Relaxed point defects in SiGa2S2 (P-3m1)

Each is one defect in a periodic cell, named by the atoms that it adds and removes. Nearby atoms may have rearranged, and its site needn't be the most stable one. Unless it was free, the lattice is the bulk crystal's, which may come from another functional.

Ga in place of one Si atom (Ga29S28Si13, charge -1), relaxed in r2SCAN+rVV10:
70
Lattice="-7.3035 -6.3251 0 1.8259 -9.4876 0 -3.6518 0 18.5337" pbc="T T T"
Si -3.655 -10.555 0.413
Si -0.037 -10.529 0.419
Si -5.477 -7.383 0.414
Si -1.822 -7.385 0.416
Si -3.651 -4.259 0.418
Si 0.03 -4.202 0.417
Ga -5.47 -13.71 0.47
Ga -5.468 -13.713 2.846
Ga -3.67 -10.56 2.81
Ga -0.006 -10.531 2.814
Ga -5.477 -7.365 2.811
Ga -1.807 -7.397 2.813
Ga -3.66 -4.245 2.813
Ga 0.019 -4.218 2.812
S -1.831 -11.606 3.84
S -3.653 -8.434 3.841
S -1.81 -5.272 3.845
S -5.481 -11.564 3.908
S -7.308 -8.421 3.85
S -0.021 -8.448 3.907
S -5.447 -5.289 3.914
S -5.478 -13.697 7.013
S -7.306 -10.543 7.019
S -3.652 -10.539 7.019
S -5.484 -7.376 7.017
S -1.834 -7.372 7.015
S -3.649 -4.214 7.014
S -1.828 -1.054 7.022
Ga -7.308 -12.656 8.051
Ga -3.651 -12.654 8.05
Ga -5.479 -9.489 8.052
Ga -1.827 -9.488 8.05
Ga -7.307 -6.323 8.052
Ga -3.659 -6.327 8.051
Ga -1.827 -3.168 8.055
Ga -7.302 -12.647 10.483
Ga -5.473 -9.488 10.483
Ga -1.821 -9.489 10.482
Ga -7.301 -6.325 10.483
Ga -3.649 -6.326 10.483
Ga -5.476 -3.158 10.483
Ga -1.824 -3.157 10.485
S -7.299 -14.762 11.516
S -5.478 -11.6 11.522
S -7.297 -8.44 11.519
S -3.647 -8.44 11.518
S -5.475 -5.273 11.515
S -1.824 -5.27 11.519
S -3.652 -2.114 11.522
S -7.289 -10.542 14.663
S -3.657 -10.548 14.667
S -9.131 -7.4 14.667
S -5.483 -7.373 14.664
S -1.825 -7.381 14.662
S -7.296 -4.224 14.669
S -3.652 -4.213 14.667
Ga -9.124 -11.585 15.713
Ga -5.477 -11.598 15.721
Ga -7.299 -8.432 15.721
Ga -3.658 -8.429 15.717
Ga -9.126 -5.277 15.713
Ga -5.47 -5.265 15.724
Ga -3.659 -2.101 15.724
Si -9.12 -11.591 18.085
Si -5.484 -11.623 18.116
Si -7.299 -8.433 18.116
Si -3.658 -8.429 18.09
Si -9.121 -5.28 18.085
Si -5.444 -5.259 18.118
Si -3.675 -2.082 18.119

Ga in place of one S atom (Ga29S27Si14, charge +1), loosely relaxed in r2SCAN+rVV10:
70
Lattice="-7.3035 -6.3251 0 1.8259 -9.4876 0 -3.6518 0 18.5337" pbc="T T T"
Si -5.45 -13.682 0.428
Si -3.631 -10.527 0.492
Si 0.028 -10.506 0.52
Si -5.45 -7.358 0.501
Si -1.784 -7.362 0.519
Si -3.629 -4.201 0.501
Si 0.024 -4.199 0.504
Ga -5.4 -13.652 2.798
Ga -3.609 -10.51 2.883
Ga -5.444 -7.363 2.895
Ga -1.811 -7.325 2.927
Ga -3.617 -4.179 2.898
Ga 0.02 -4.198 2.901
Ga -1.771 -1.052 2.927
S -5.445 -11.588 3.922
S -1.792 -11.554 3.936
S -7.256 -8.409 3.945
S -3.614 -8.409 3.938
S -5.47 -5.222 3.925
S 0.124 -8.344 3.996
S -1.808 -5.231 3.957
Ga -5.991 -14.019 6.266
S -7.443 -10.42 6.876
S -5.403 -7.572 6.865
S -3.731 -10.665 6.958
S -1.895 -7.422 6.963
S -3.822 -4.283 6.969
S -1.954 -1.129 6.963
Ga -7.217 -6.42 7.713
Ga -7.274 -12.532 7.772
Ga -5.55 -9.576 7.995
Ga -1.895 -9.512 7.994
Ga -3.735 -6.417 8.001
Ga -1.939 -3.194 8
Ga -3.533 -12.584 8.18
Ga -7.317 -6.354 10.209
Ga -7.328 -12.66 10.26
Ga -5.522 -9.544 10.424
Ga -1.907 -9.524 10.41
Ga -3.688 -6.377 10.425
Ga -1.893 -3.218 10.415
Ga -5.592 -3.224 10.608
S -7.305 -14.789 11.27
S -7.36 -8.441 11.357
S -5.551 -5.369 11.449
S -1.84 -5.334 11.411
S -5.596 -11.64 11.5
S -3.709 -8.482 11.476
S -3.716 -2.152 11.469
S -7.273 -10.518 14.734
S -3.634 -10.532 14.725
S -9.111 -7.373 14.734
S -5.46 -7.359 14.722
S -1.81 -7.368 14.721
S -7.282 -4.195 14.73
S -3.635 -4.203 14.727
Ga -9.105 -11.571 15.743
Ga -3.641 -8.416 15.745
Ga -9.106 -5.252 15.746
Ga -5.454 -11.572 15.773
Ga -7.276 -8.406 15.773
Ga -5.462 -5.251 15.765
Ga -3.639 -2.088 15.768
Si -9.107 -11.552 18.14
Si -3.633 -8.411 18.146
Si -9.089 -5.251 18.142
Si -5.443 -11.567 18.179
Si -7.266 -8.402 18.18
Si -5.45 -5.248 18.171
Si -3.629 -2.078 18.176

Ga in place of one S atom (Ga29S27Si14, charge +3), relaxed in r2SCAN+rVV10:
70
Lattice="-7.3035 -6.3251 0 1.8259 -9.4876 0 -3.6518 0 18.5337" pbc="T T T"
Si -5.499 -13.701 0.428
Si -3.67 -10.538 0.409
Si 0.012 -10.539 0.407
Si -5.479 -7.404 0.43
Si -1.826 -7.403 0.403
Si 0.014 -4.214 0.415
Si -3.653 -4.217 0.49
Ga -5.484 -13.707 2.842
Ga -3.652 -10.548 2.821
Ga -0.003 -10.547 2.824
Ga -5.478 -7.386 2.839
Ga -1.834 -7.385 2.82
Ga -0.003 -4.222 2.828
Ga -3.655 -4.217 2.895
S -5.478 -11.587 3.841
S -7.308 -8.432 3.839
S -3.652 -8.437 3.841
S -0.012 -8.434 3.837
S -1.826 -11.577 3.857
S -5.49 -5.276 3.863
S -1.818 -5.28 3.853
S -5.474 -13.701 7.034
S -7.292 -10.528 7.058
S -3.634 -10.512 7.111
S -5.47 -7.388 7.093
S -1.855 -7.359 7.103
S -3.641 -4.219 7.058
S -1.846 -1.045 7.064
Ga -3.648 -12.656 8.045
Ga -7.296 -12.644 8.046
Ga -7.313 -6.327 8.048
Ga -5.482 -9.508 8.117
Ga -1.8 -9.462 8.125
Ga -3.683 -6.3 8.121
Ga -1.821 -3.162 8.094
Ga -7.322 -12.624 10.473
Ga -7.302 -6.358 10.472
Ga -1.818 -3.155 10.531
Ga -5.444 -3.14 10.472
Ga -1.854 -9.511 10.585
Ga -5.475 -9.425 10.578
Ga -3.6 -6.335 10.581
S -7.224 -14.715 11.596
S -5.473 -11.663 11.593
S -7.309 -8.419 11.604
S -3.644 -8.428 11.646
S -1.797 -5.265 11.601
S -5.545 -5.231 11.597
S -3.656 -2.131 11.603
Ga -7.272 -4.202 13.362
S -3.654 -10.568 14.595
S -7.3 -10.513 14.604
S -9.161 -7.351 14.613
S -5.465 -7.354 14.609
S -1.783 -7.391 14.602
S -3.637 -4.23 14.608
Ga -9.086 -11.6 15.68
Ga -7.317 -8.374 15.677
Ga -3.641 -8.443 15.655
Ga -3.683 -2.138 15.684
Ga -7.536 -14.891 15.817
Ga -5.491 -11.351 15.767
Ga -5.268 -5.372 15.782
Si -9.128 -11.599 18.069
Si -5.48 -11.612 18.141
Si -7.307 -8.427 18.068
Si -3.646 -8.432 18.056
Si -3.649 -2.107 18.073
Si -9.116 -5.261 18.175
Si -5.495 -5.256 18.154

Ga in place of one S atom (Ga29S27Si14, charge -1), relaxed in r2SCAN+rVV10:
70
Lattice="-7.3035 -6.3251 0 1.8259 -9.4876 0 -3.6518 0 18.5337" pbc="T T T"
Si -3.651 -4.221 0.278
Si -5.466 -13.7 0.437
Si -0.002 -10.551 0.431
Si -3.636 -10.532 0.427
Si -5.49 -7.37 0.425
Si -1.832 -7.369 0.438
Si 0.001 -4.243 0.433
Ga -3.648 -4.219 2.697
Ga -5.468 -13.7 2.824
Ga -3.65 -10.543 2.816
Ga 0.003 -10.545 2.817
Ga -5.473 -7.38 2.815
Ga -1.833 -7.376 2.824
Ga 0.002 -4.22 2.82
S -1.824 -11.616 3.831
S -5.448 -5.253 3.835
S -1.848 -5.249 3.839
S -5.479 -11.585 3.877
S -7.297 -8.426 3.87
S -3.652 -8.434 3.878
S 0.003 -8.425 3.865
S -5.474 -13.698 7.026
S -7.302 -10.545 7.036
S -5.482 -7.371 7.048
S -1.836 -7.366 7.046
S -3.651 -4.211 7.033
S -1.829 -1.047 7.043
S -3.646 -10.533 7.053
Ga -7.3 -12.658 8.07
Ga -3.653 -12.656 8.071
Ga -5.481 -9.49 8.08
Ga -1.821 -9.48 8.087
Ga -7.308 -6.319 8.075
Ga -3.661 -6.315 8.086
Ga -1.825 -3.166 8.071
Ga -7.3 -12.648 10.502
Ga -5.471 -9.487 10.514
Ga -1.828 -9.49 10.521
Ga -7.302 -6.323 10.506
Ga -3.647 -6.321 10.521
Ga -5.482 -3.156 10.503
Ga -1.822 -3.156 10.501
S -7.299 -8.438 11.537
S -3.651 -8.435 11.548
S -1.815 -5.267 11.538
S -3.654 -2.122 11.54
S -7.295 -14.756 11.551
S -5.481 -11.607 11.559
S -5.486 -5.266 11.552
S -5.457 -7.487 14.648
S -1.947 -7.336 14.648
S -3.552 -10.465 14.668
S -7.314 -10.428 14.655
S -9.219 -7.458 14.675
S -3.546 -4.253 14.658
Ga -7.316 -4.217 14.88
Ga -7.44 -14.791 15.572
Ga -5.447 -11.47 15.581
Ga -5.381 -5.339 15.573
Ga -9.055 -11.58 15.702
Ga -7.335 -8.368 15.703
Ga -3.652 -8.422 15.746
Ga -3.682 -2.172 15.72
Si -5.47 -11.542 18.024
Si -9.174 -5.284 18.017
Si -5.433 -5.291 18.018
Si -9.107 -11.584 18.099
Si -7.31 -8.412 18.101
Si -3.649 -8.423 18.129
Si -3.654 -2.125 18.111

Ga in place of one S atom (Ga29S27Si14, charge -3), loosely relaxed in r2SCAN+rVV10:
70
Lattice="-7.3035 -6.3251 0 1.8259 -9.4876 0 -3.6518 0 18.5337" pbc="T T T"
Si -5.446 -13.708 0.396
Si -0.038 -10.552 0.41
Si -3.632 -10.54 0.418
Si -5.489 -7.335 0.399
Si -1.836 -7.329 0.408
Si -3.653 -4.208 0.357
Si -0.031 -4.232 0.409
Ga -5.464 -13.699 2.781
Ga -0.007 -10.552 2.795
Ga -3.653 -10.545 2.804
Ga -5.482 -7.365 2.791
Ga -1.838 -7.361 2.794
Ga -3.654 -4.207 2.751
Ga -0.009 -4.219 2.796
S 0.001 -8.418 3.834
S -5.488 -11.59 3.865
S -1.83 -11.593 3.867
S -7.301 -8.425 3.865
S -3.658 -8.422 3.865
S -5.469 -5.25 3.854
S -1.843 -5.248 3.865
S -3.683 -10.557 7.04
S -1.805 -7.375 7.011
S -5.5 -7.33 7.003
S -5.489 -13.688 7.072
S -7.333 -10.547 7.067
S -3.672 -4.185 7.07
S -1.819 -1.053 7.055
Ga -7.317 -12.656 8.125
Ga -3.678 -12.643 8.135
Ga -1.845 -9.488 8.068
Ga -5.492 -9.448 8.08
Ga -7.306 -6.315 8.113
Ga -3.648 -6.331 8.064
Ga -1.838 -3.158 8.113
Ga -5.5 -9.515 10.514
Ga -1.826 -9.479 10.497
Ga -3.695 -6.359 10.492
Ga -1.848 -3.162 10.542
Ga -7.32 -12.66 10.567
Ga -7.314 -6.321 10.555
Ga -5.521 -3.175 10.581
S -3.651 -8.46 11.529
S -1.86 -5.282 11.542
S -3.677 -2.116 11.55
S -7.321 -14.772 11.595
S -5.509 -11.622 11.641
S -7.322 -8.434 11.552
S -5.497 -5.29 11.606
Ga -7.295 -4.198 13.986
S -7.308 -10.488 14.701
S -3.577 -10.487 14.715
S -5.473 -7.463 14.701
S -9.166 -7.426 14.719
S -1.923 -7.336 14.704
S -3.593 -4.222 14.695
Ga -7.155 -14.605 15.482
Ga -5.46 -11.788 15.53
Ga -5.65 -5.172 15.498
Ga -9.105 -11.566 15.698
Ga -7.321 -8.415 15.703
Ga -3.661 -8.425 15.74
Ga -3.649 -2.128 15.708
Si -5.487 -11.575 17.997
Si -9.122 -5.25 17.968
Si -5.479 -5.249 17.976
Si -9.127 -11.572 18.101
Si -7.31 -8.414 18.105
Si -3.658 -8.414 18.126
Si -3.658 -2.099 18.107

Ga in place of one S atom (Ga29S27Si14, charge +2, atomic moments summing to 0.5 μB), relaxed in r2SCAN+rVV10:
70
Lattice="-7.3035 -6.3251 0 1.8259 -9.4876 0 -3.6518 0 18.5337" pbc="T T T"
Si -5.5 -13.698 0.438
Si -3.672 -10.545 0.431
Si 0.017 -10.541 0.437
Si -5.475 -7.403 0.446
Si -1.829 -7.408 0.423
Si 0.016 -4.206 0.438
Si -3.651 -4.217 0.534
Ga -5.483 -13.708 2.847
Ga -3.651 -10.548 2.84
Ga -0.002 -10.547 2.846
Ga -1.829 -7.388 2.835
Ga -0.003 -4.22 2.845
Ga -5.477 -7.382 2.85
Ga -3.654 -4.216 2.922
S -5.478 -11.591 3.86
S -1.825 -11.576 3.889
S -7.305 -8.43 3.865
S -3.651 -8.433 3.859
S -0.007 -8.431 3.859
S -5.494 -5.274 3.887
S -1.816 -5.284 3.88
S -5.474 -13.693 7.019
S -7.297 -10.528 7.038
S -5.467 -7.376 7.047
S -1.836 -7.369 7.046
S -3.64 -4.213 7.034
S -1.835 -1.048 7.041
S -3.645 -10.517 7.057
Ga -7.302 -12.646 8.034
Ga -3.646 -12.647 8.031
Ga -7.304 -6.323 8.032
Ga -5.479 -9.491 8.079
Ga -1.81 -9.472 8.082
Ga -3.658 -6.312 8.075
Ga -1.822 -3.161 8.079
Ga -7.326 -12.622 10.459
Ga -1.861 -9.505 10.531
Ga -5.478 -9.415 10.529
Ga -7.308 -6.358 10.456
Ga -3.598 -6.342 10.525
Ga -1.821 -3.152 10.517
Ga -5.445 -3.137 10.455
S -7.269 -14.735 11.537
S -5.478 -11.613 11.534
S -5.504 -5.259 11.527
S -7.308 -8.419 11.581
S -3.644 -8.428 11.603
S -1.806 -5.265 11.575
S -3.657 -2.121 11.573
Ga -7.262 -4.199 13.332
S -3.67 -10.584 14.633
S -7.299 -10.55 14.647
S -1.768 -7.412 14.648
S -9.135 -7.328 14.654
S -5.47 -7.338 14.659
S -3.676 -4.218 14.652
Ga -9.124 -11.61 15.687
Ga -3.651 -8.457 15.68
Ga -7.303 -8.404 15.688
Ga -3.668 -2.109 15.693
Ga -5.497 -11.508 15.788
Ga -9.219 -5.324 15.828
Ga -5.413 -5.296 15.807
Si -9.136 -11.596 18.081
Si -7.307 -8.437 18.083
Si -3.648 -8.438 18.079
Si -3.645 -2.1 18.085
Si -5.476 -11.611 18.175
Si -9.111 -5.258 18.2
Si -5.492 -5.258 18.192

Ga in place of one S atom (Ga29S27Si14, charge -2, atomic moments summing to 0.5 μB), relaxed in r2SCAN+rVV10:
70
Lattice="-7.3035 -6.3251 0 1.8259 -9.4876 0 -3.6518 0 18.5337" pbc="T T T"
Si -3.654 -4.212 0.276
Si -5.451 -13.703 0.389
Si -3.632 -10.532 0.393
Si -0.025 -10.549 0.394
Si -5.491 -7.347 0.384
Si -1.834 -7.34 0.397
Si -0.018 -4.235 0.389
Ga -3.653 -4.209 2.687
Ga -5.465 -13.698 2.776
Ga -3.647 -10.54 2.782
Ga -0.001 -10.546 2.78
Ga -5.479 -7.369 2.776
Ga -1.837 -7.362 2.783
Ga -0.005 -4.221 2.779
S -5.481 -11.584 3.844
S -1.826 -11.605 3.823
S -7.299 -8.427 3.842
S -3.656 -8.425 3.846
S 0.001 -8.417 3.824
S -5.455 -5.248 3.819
S -1.851 -5.242 3.826
S -5.49 -13.696 7.082
S -7.333 -10.552 7.073
S -3.675 -10.546 7.082
S -5.505 -7.365 7.061
S -1.84 -7.37 7.068
S -3.669 -4.203 7.078
S -1.832 -1.052 7.076
Ga -7.32 -12.659 8.13
Ga -3.67 -12.654 8.136
Ga -5.506 -9.483 8.113
Ga -1.839 -9.488 8.111
Ga -7.318 -6.32 8.129
Ga -3.676 -6.323 8.114
Ga -1.842 -3.164 8.123
Ga -5.494 -9.488 10.546
Ga -1.847 -9.49 10.543
Ga -3.669 -6.336 10.547
Ga -7.316 -12.661 10.569
Ga -7.319 -6.321 10.568
Ga -5.513 -3.173 10.578
Ga -1.849 -3.16 10.554
S -7.327 -14.772 11.604
S -5.504 -11.602 11.619
S -7.323 -8.438 11.575
S -3.663 -8.444 11.578
S -5.496 -5.285 11.613
S -1.837 -5.273 11.575
S -3.679 -2.12 11.577
Ga -7.308 -4.201 14.35
S -3.556 -10.463 14.673
S -7.313 -10.447 14.662
S -5.464 -7.48 14.656
S -9.195 -7.442 14.668
S -1.946 -7.327 14.657
S -3.565 -4.233 14.651
Ga -7.305 -14.699 15.49
Ga -5.448 -11.613 15.52
Ga -5.512 -5.258 15.496
Ga -9.082 -11.565 15.678
Ga -7.333 -8.383 15.682
Ga -3.657 -8.416 15.731
Ga -3.664 -2.147 15.689
Si -5.479 -11.555 17.972
Si -9.15 -5.266 17.952
Si -5.457 -5.266 17.956
Si -9.116 -11.576 18.076
Si -7.309 -8.407 18.079
Si -3.654 -8.413 18.109
Si -3.658 -2.106 18.082

Si in place of one S atom (Ga28S27Si15, charge -2), relaxed in r2SCAN+rVV10:
70
Lattice="-7.3035 -6.3251 0 1.8259 -9.4876 0 -3.6518 0 18.5337" pbc="T T T"
Si -5.461 -13.72 0.409
Si -3.64 -10.559 0.418
Si -0.033 -10.566 0.416
Si -5.491 -7.365 0.41
Si -1.84 -7.359 0.415
Si -3.659 -4.226 0.376
Si -0.027 -4.241 0.414
Ga -5.47 -13.717 2.794
Ga -3.656 -10.555 2.804
Ga -0.011 -10.56 2.801
Ga -5.488 -7.38 2.798
Ga -1.841 -7.377 2.8
Ga -3.655 -4.224 2.77
Ga -0.012 -4.232 2.801
S -0.006 -8.432 3.843
S -5.488 -11.602 3.86
S -1.834 -11.605 3.865
S -7.307 -8.439 3.861
S -3.663 -8.435 3.861
S -5.473 -5.268 3.861
S -1.841 -5.267 3.867
S -5.481 -13.694 7.05
S -7.316 -10.55 7.04
S -3.668 -10.55 7.03
S -5.491 -7.358 7.02
S -1.818 -7.373 7.023
S -3.656 -4.201 7.039
S -1.819 -1.053 7.04
Ga -7.309 -12.657 8.1
Ga -3.659 -12.652 8.098
Ga -5.489 -9.474 8.059
Ga -1.836 -9.494 8.059
Ga -7.307 -6.318 8.094
Ga -3.652 -6.327 8.058
Ga -1.827 -3.165 8.083
Ga -7.305 -12.65 10.538
Ga -5.476 -9.478 10.483
Ga -1.83 -9.488 10.483
Ga -7.301 -6.317 10.531
Ga -3.644 -6.333 10.482
Ga -5.488 -3.161 10.536
Ga -1.825 -3.157 10.515
S -7.323 -14.775 11.544
S -5.486 -11.572 11.548
S -7.298 -8.437 11.537
S -3.647 -8.44 11.52
S -5.455 -5.289 11.542
S -1.833 -5.269 11.541
S -3.654 -2.112 11.538
Si -7.307 -4.225 14.241
S -7.317 -10.508 14.7
S -3.608 -10.511 14.71
S -9.163 -7.427 14.708
S -5.474 -7.45 14.699
S -1.897 -7.367 14.704
S -3.615 -4.235 14.693
Ga -5.475 -11.752 15.577
Ga -9.015 -5.176 15.565
Ga -5.615 -5.209 15.567
Ga -9.121 -11.588 15.702
Ga -7.32 -8.426 15.706
Ga -3.661 -8.436 15.738
Ga -3.658 -2.133 15.707
Si -5.487 -11.594 18.018
Si -9.135 -5.272 18.01
Si -5.481 -5.27 18.011
Si -9.133 -11.591 18.101
Si -7.314 -8.434 18.105
Si -3.661 -8.432 18.124
Si -3.662 -2.113 18.105

Si in place of one S atom (Ga28S27Si15, charge -1, atomic moments summing to 0.4 μB), relaxed in r2SCAN+rVV10:
70
Lattice="-7.3035 -6.3251 0 1.8259 -9.4876 0 -3.6518 0 18.5337" pbc="T T T"
Si -3.659 -4.228 0.323
Si -5.47 -13.714 0.407
Si -0.018 -10.56 0.408
Si -3.647 -10.548 0.406
Si -5.493 -7.376 0.402
Si -1.839 -7.371 0.41
Si -0.014 -4.241 0.405
Ga -3.656 -4.229 2.726
Ga -5.473 -13.717 2.793
Ga -3.651 -10.554 2.793
Ga -0.01 -10.558 2.794
Ga -5.487 -7.379 2.792
Ga -1.842 -7.38 2.795
Ga -0.014 -4.236 2.792
S -5.485 -11.598 3.839
S -1.831 -11.619 3.831
S -7.307 -8.441 3.839
S -3.665 -8.438 3.843
S -0.008 -8.434 3.832
S -5.465 -5.264 3.834
S -1.851 -5.265 3.837
S -5.482 -13.697 7.041
S -7.31 -10.548 7.039
S -3.656 -10.54 7.049
S -5.485 -7.372 7.046
S -1.834 -7.372 7.046
S -3.655 -4.207 7.04
S -1.829 -1.05 7.045
Ga -7.308 -12.657 8.087
Ga -3.658 -12.655 8.087
Ga -5.487 -9.49 8.079
Ga -1.829 -9.488 8.084
Ga -7.31 -6.321 8.085
Ga -3.66 -6.319 8.083
Ga -1.827 -3.166 8.082
Ga -7.308 -12.648 10.523
Ga -5.477 -9.477 10.512
Ga -1.841 -9.494 10.517
Ga -7.302 -6.322 10.52
Ga -3.645 -6.331 10.516
Ga -5.483 -3.16 10.523
Ga -1.826 -3.157 10.516
S -7.313 -14.769 11.546
S -7.303 -8.436 11.549
S -5.472 -5.278 11.55
S -5.485 -11.591 11.552
S -3.655 -8.438 11.556
S -1.826 -5.268 11.551
S -3.656 -2.118 11.553
Si -7.315 -4.221 14.606
S -7.319 -10.482 14.66
S -3.591 -10.494 14.672
S -5.468 -7.46 14.664
S -9.182 -7.441 14.671
S -1.916 -7.358 14.66
S -3.588 -4.24 14.656
Ga -7.343 -14.751 15.585
Ga -5.464 -11.579 15.597
Ga -5.472 -5.286 15.584
Ga -9.098 -11.586 15.69
Ga -7.326 -8.409 15.693
Ga -3.659 -8.43 15.728
Ga -3.668 -2.147 15.697
Si -5.483 -11.576 18.023
Si -9.153 -5.281 18.015
Si -5.465 -5.281 18.014
Si -9.125 -11.594 18.083
Si -7.314 -8.426 18.086
Si -3.658 -8.431 18.109
Si -3.661 -2.12 18.089

S in place of one Ga atom (Ga27S29Si14, charge +1), loosely relaxed in r2SCAN+rVV10:
70
Lattice="-7.3035 -6.3251 0 1.8259 -9.4876 0 -3.6518 0 18.5337" pbc="T T T"
Si -5.492 -13.67 0.27
Si -1.858 -7.337 0.402
Si -0.045 -10.598 0.456
Si -3.622 -10.528 0.52
Si -5.473 -7.405 0.508
Si -3.666 -4.203 0.454
Si -0.055 -4.186 0.521
S -5.513 -14.654 2.26
Ga -1.876 -7.263 2.776
Ga -3.709 -10.573 2.925
Ga -5.394 -7.452 2.919
Ga -3.651 -4.18 2.851
Ga 0.064 -4.219 2.922
Ga -1.861 -1.175 2.853
S 0.183 -8.345 3.599
S -5.501 -5.272 3.834
S -1.843 -11.599 3.945
S -5.492 -11.549 3.876
S -7.29 -8.399 3.911
S -3.518 -8.432 3.928
S -1.852 -5.237 3.899
S -5.482 -13.698 7.006
S -7.316 -10.54 7.01
S -3.654 -10.539 7.016
S -5.48 -7.365 7.003
S -1.819 -7.376 7.013
S -3.662 -4.224 6.995
S -1.83 -1.035 7.007
Ga -3.659 -12.655 8.044
Ga -5.486 -9.487 8.034
Ga -3.655 -6.33 8.044
Ga -1.835 -3.159 8.032
Ga -7.3 -12.651 8.051
Ga -1.833 -9.491 8.055
Ga -7.306 -6.316 8.05
Ga -7.301 -12.648 10.481
Ga -5.473 -9.483 10.472
Ga -1.824 -9.488 10.484
Ga -7.304 -6.32 10.481
Ga -3.645 -6.325 10.48
Ga -5.475 -3.155 10.479
Ga -1.836 -3.158 10.476
S -7.304 -14.76 11.521
S -5.478 -11.593 11.518
S -7.304 -8.44 11.505
S -3.651 -8.436 11.517
S -5.473 -5.274 11.51
S -1.825 -5.268 11.515
S -3.654 -2.113 11.526
S -7.333 -10.551 14.673
S -3.65 -10.552 14.692
S -9.137 -7.383 14.675
S -5.479 -7.379 14.703
S -1.835 -7.371 14.713
S -7.319 -4.22 14.659
S -3.645 -4.212 14.689
Ga -9.139 -11.582 15.742
Ga -5.503 -11.594 15.686
Ga -7.317 -8.44 15.701
Ga -3.653 -8.442 15.694
Ga -9.126 -5.277 15.691
Ga -5.485 -5.241 15.691
Ga -3.645 -2.104 15.732
Si -5.52 -11.599 18.074
Si -3.721 -8.478 18.128
Si -7.326 -8.448 18.097
Si -9.102 -5.31 18.103
Si -5.487 -5.224 18.081
Si -3.653 -2.091 18.131
Si -9.156 -11.483 18.167

S in place of one Ga atom (Ga27S29Si14, charge -1), loosely relaxed in r2SCAN+rVV10:
70
Lattice="-7.3035 -6.3251 0 1.8259 -9.4876 0 -3.6518 0 18.5337" pbc="T T T"
Si -5.66 -13.79 0.238
Si -0.068 -10.576 0.405
Si -1.888 -7.375 0.366
Si -3.691 -10.574 0.49
Si -5.51 -7.375 0.55
Si -3.734 -4.244 0.541
Si -0.054 -4.205 0.484
S -5.482 -14.316 2.326
Ga -1.806 -7.275 2.74
Ga 0 -10.576 2.789
Ga -3.667 -10.582 2.901
Ga 0.155 -4.167 2.882
Ga -5.362 -7.27 2.98
Ga -3.638 -4.285 2.98
S 0.155 -8.334 3.556
S -3.453 -8.461 3.84
S -7.286 -8.335 3.844
S -1.67 -5.232 3.833
S -1.782 -11.59 3.878
S -5.442 -11.381 4
S -5.01 -5.472 4.286
S -5.47 -13.697 6.991
S -7.305 -10.531 7.01
S -3.639 -10.529 7.015
S -5.475 -7.395 7.02
S -1.805 -7.372 6.988
S -3.62 -4.184 7.028
S -1.82 -1.029 7.004
Ga -7.291 -12.648 8.033
Ga -3.648 -12.646 8.031
Ga -5.476 -9.5 8.048
Ga -1.819 -9.479 8.044
Ga -7.293 -6.316 8.036
Ga -3.641 -6.321 8.006
Ga -1.807 -3.142 8.054
Ga -3.639 -6.322 10.446
Ga -7.299 -12.647 10.468
Ga -5.471 -9.488 10.478
Ga -1.818 -9.485 10.474
Ga -7.291 -6.319 10.469
Ga -5.473 -3.151 10.466
Ga -1.813 -3.148 10.48
S -7.294 -14.762 11.511
S -5.478 -11.602 11.518
S -7.292 -8.431 11.521
S -3.643 -8.429 11.509
S -5.46 -5.269 11.497
S -1.823 -5.27 11.505
S -3.648 -2.11 11.517
S -3.705 -10.615 14.644
S -5.569 -7.361 14.647
S -7.356 -10.561 14.693
S -9.183 -7.397 14.668
S -1.875 -7.401 14.663
S -7.366 -4.241 14.656
S -3.688 -4.226 14.697
Ga -3.745 -8.473 15.591
Ga -9.179 -11.619 15.745
Ga -5.538 -11.632 15.729
Ga -7.363 -8.439 15.736
Ga -9.175 -5.29 15.717
Ga -5.535 -5.249 15.73
Ga -3.685 -2.108 15.747
Si -3.815 -8.515 17.95
Si -9.192 -11.589 18.144
Si -5.546 -11.646 18.122
Si -7.39 -8.454 18.13
Si -9.172 -5.296 18.116
Si -5.547 -5.23 18.123
Si -3.663 -2.092 18.147

S in place of one Ga atom (Ga27S29Si14, charge -3), loosely relaxed in r2SCAN+rVV10:
70
Lattice="-7.3035 -6.3251 0 1.8259 -9.4876 0 -3.6518 0 18.5337" pbc="T T T"
Si -5.473 -13.822 0.219
Si -3.661 -10.577 0.5
Si -0.026 -10.49 0.496
Si -1.776 -7.406 0.535
Si -5.457 -7.327 0.486
Si -3.705 -4.262 0.523
Si 0.016 -4.211 0.495
S -5.43 -14.28 2.209
Ga -3.722 -10.563 2.925
Ga -0.015 -10.296 2.908
Ga -5.555 -7.101 2.896
Ga 0.12 -4.167 2.907
Ga -1.775 -7.424 2.986
Ga -3.721 -4.288 2.967
S -1.84 -11.615 3.814
S -3.729 -8.411 3.775
S -7.347 -8.301 3.814
S -1.726 -5.216 3.819
S -5.487 -11.408 4.019
S -0.398 -8.584 4.323
S -5.043 -5.449 4.349
S -5.484 -13.697 6.942
S -7.326 -10.537 6.968
S -3.659 -10.534 6.95
S -5.494 -7.391 6.974
S -1.859 -7.345 6.966
S -3.634 -4.186 7.001
S -1.83 -1.065 6.99
Ga -7.312 -12.655 7.976
Ga -3.664 -12.646 7.977
Ga -5.492 -9.5 7.98
Ga -1.838 -9.475 7.958
Ga -7.307 -6.317 7.983
Ga -3.678 -6.31 7.988
Ga -1.818 -3.16 8.041
Ga -7.323 -12.644 10.412
Ga -5.486 -9.503 10.411
Ga -1.83 -9.491 10.397
Ga -7.308 -6.328 10.415
Ga -3.667 -6.318 10.418
Ga -5.505 -3.157 10.411
Ga -1.831 -3.158 10.457
S -3.658 -8.444 11.446
S -7.312 -14.765 11.453
S -5.503 -11.607 11.475
S -7.292 -8.44 11.477
S -5.492 -5.267 11.466
S -1.839 -5.278 11.485
S -3.679 -2.112 11.465
S -3.652 -10.613 14.641
S -9.126 -7.473 14.644
S -5.525 -7.356 14.635
S -1.822 -7.41 14.63
S -7.246 -4.222 14.624
S -7.275 -10.565 14.712
S -3.646 -4.237 14.729
Ga -3.707 -8.472 15.622
Ga -9.072 -5.321 15.607
Ga -9.112 -11.632 15.757
Ga -5.465 -11.634 15.783
Ga -7.286 -8.444 15.795
Ga -5.48 -5.279 15.799
Ga -3.654 -2.109 15.794
Si -3.717 -8.458 17.971
Si -9.063 -5.298 17.952
Si -9.13 -11.615 18.139
Si -5.465 -11.622 18.185
Si -7.285 -8.436 18.201
Si -5.488 -5.274 18.212
Si -3.649 -2.073 18.2
